Relaxed crystal structures

AlTi2O5 (Cmcm), relaxed in r2SCAN+rVV10:
{"group": "Cmcm", "cell": {"a": 3.707, "b": 9.697, "c": 9.582}, "sites": [["Al", "4c", 0, 0.1917, 0.25], ["Ti", "8f", 0, 0.1318, 0.5697], ["O", "4c", 0, 0.7409, 0.25], ["O", "8f", 0, 0.0544, 0.1182], ["O", "8f", 0, 0.313, 0.0851]]}

Ba5In2O2 (Amm2), no spin, relaxed in r2SCAN+rVV10:
{"group": "Amm2", "cell": {"a": 4.146, "b": 5.27, "c": 26.805}, "sites": [["Ba", "2a", 0, 0, 0], ["Ba", "2b", 0.5, 0, 0.5666], ["Ba", "2b", 0.5, 0, 0.4181], ["Ba", "2a", 0, 0, 0.1473], ["Ba", "2a", 0, 0, 0.8074], ["In", "2b", 0.5, 0, 0.6991], ["In", "2b", 0.5, 0, 0.2636], ["O", "2b", 0.5, 0, 0.0615], ["O", "2a", 0, 0, 0.4769]]}

TiO2 (P42/mnm), no spin, relaxed in r2SCAN+rVV10:
{"group": "P4_2/mnm", "cell": {"a": 4.584, "c": 2.95}, "sites": [["Ti", "2a", 0, 0, 0], ["O", "4f", 0.3044, 0.3044, 0]]}
